Relaxed structures: Pm-3m MgAu(110) on Fm-3m CaO(100)

3 cells of MgAu(110) on 4 of CaO(100), with [1-10] along [001]; the film is strained by +4.2% and −1.8% in the plane and +0.2% along its normal. The learned potential PET-MAD placed the film on the substrate, for up to three pairs of terminations. DFT then relaxed up to 6 Å on each side of the interface, with the rest of the substrate held and the rest of the film rigid, and the same atoms of each slab alone.

The interface (15 Au, 32 Ca, 15 Mg and 32 O atoms), relaxed in r2SCAN+rVV10:
94
Lattice="3.3892 3.3892 0 -6.7783 6.7783 0 0 0 43.2" pbc="T T F"
Ca -1.694 5.081 7.247
Ca 1.696 5.081 7.247
Ca -5.083 8.47 7.247
Ca -1.694 8.47 7.247
O -0.001 3.386 7.278
O -3.39 6.775 7.278
O -0.001 6.775 7.278
O -3.39 10.165 7.278
O 1.694 1.694 9.623
Ca -3.388 3.388 9.613
Ca 0.001 3.388 9.613
O -1.695 5.084 9.623
O 1.694 5.084 9.623
Ca -6.778 6.777 9.613
Ca -3.389 6.777 9.613
O -1.695 8.473 9.623
O 0 0 12.005
Ca -1.695 1.695 12.005
Ca 1.695 1.695 12.005
O -3.389 3.389 12.005
O 0 3.389 12.005
Ca -5.084 5.084 12.005
Ca -1.695 5.084 12.005
O -3.389 6.778 12.005
Ca 0 0 14.402
O -1.695 1.695 14.402
O 1.695 1.695 14.402
Ca -3.389 3.389 14.402
Ca 0 3.389 14.402
O -5.084 5.084 14.402
O -1.695 5.084 14.402
Ca -3.389 6.778 14.402
O 0 0 16.798
Ca -1.695 1.695 16.798
Ca 1.695 1.695 16.798
O -3.389 3.389 16.798
O 0 3.389 16.798
Ca -5.084 5.084 16.798
Ca -1.695 5.084 16.798
O -3.389 6.778 16.798
Ca 0 0 19.195
O -1.695 1.695 19.195
O 1.695 1.695 19.195
Ca -3.389 3.389 19.195
Ca 0 3.389 19.195
O -5.084 5.084 19.195
O -1.695 5.084 19.195
Ca -3.389 6.778 19.195
O 0 0.001 21.612
Ca -1.687 1.688 21.591
Ca 1.694 1.696 21.578
O -3.39 3.39 21.562
O -0.003 3.393 21.586
Ca -5.092 5.092 21.59
Ca -1.695 5.085 21.555
O -3.387 6.777 21.586
O 1.694 1.696 23.789
O -1.696 5.086 23.79
Ca -3.39 3.391 23.88
Ca 0 0.001 24.031
Ca 0.002 3.388 24.032
Ca -3.392 6.782 24.033
O -1.754 1.756 24.188
O -5.025 5.027 24.191
Mg -2.048 2.05 26.35
Mg -4.74 4.742 26.354
Au -1.684 5.078 26.636
Au 0.616 2.776 26.963
Au -4.027 7.419 26.954
Mg -0.007 0.01 27.23
Au -3.394 3.4 28.607
Mg -0.618 4.013 29.02
Mg -2.783 6.178 29.004
Au -1.284 1.29 29.111
Au -5.506 5.512 29.112
Mg 1.689 1.705 29.221
Mg -0.004 0.013 31.363
Mg -2.264 2.273 31.363
Au 0.561 2.838 31.363
Mg -4.523 4.532 31.363
Au -1.699 5.097 31.363
Au -3.958 7.356 31.363
Au -1.14 1.14 33.655
Mg 1.688 1.707 33.669
Au -3.399 3.4 33.655
Mg -0.572 3.966 33.669
Au -5.658 5.659 33.655
Mg -2.831 6.226 33.669
Au 0.555 2.83 35.881
Au -1.705 5.09 35.881
Au -3.964 7.349 35.881
Mg -0.01 0.01 35.976
Mg -2.269 2.269 35.976
Mg -4.529 4.529 35.976

The strained slab of Pm-3m MgAu(110) alone (15 Au and 15 Mg atoms), relaxed in r2SCAN+rVV10:
30
Lattice="3.3892 3.3892 0 -6.7783 6.7783 0 0 0 22.4" pbc="T T F"
Mg 3.341 3.369 6.596
Mg 1.082 5.629 6.599
Mg -1.177 7.888 6.598
Au 0.521 2.8 6.683
Au -1.746 5.067 6.682
Au -4.001 7.323 6.684
Mg 1.649 1.676 8.916
Mg -0.611 3.935 8.911
Au 2.212 4.498 8.913
Mg -2.871 6.194 8.916
Au -0.049 6.757 8.914
Au -2.307 9.018 8.911
Au 0.545 2.831 11.203
Mg 3.369 3.396 11.203
Au -1.714 5.091 11.203
Mg 1.11 5.656 11.203
Au -3.974 7.35 11.203
Mg -1.15 7.915 11.203
Mg 1.672 1.7 13.508
Mg -0.587 3.96 13.508
Au 2.234 4.523 13.494
Mg -2.847 6.219 13.508
Au -0.026 6.783 13.494
Au -2.285 9.042 13.494
Au 0.539 2.824 15.72
Au -1.721 5.083 15.72
Au -3.98 7.343 15.72
Mg 3.364 3.393 15.816
Mg 1.104 5.652 15.816
Mg -1.155 7.912 15.816
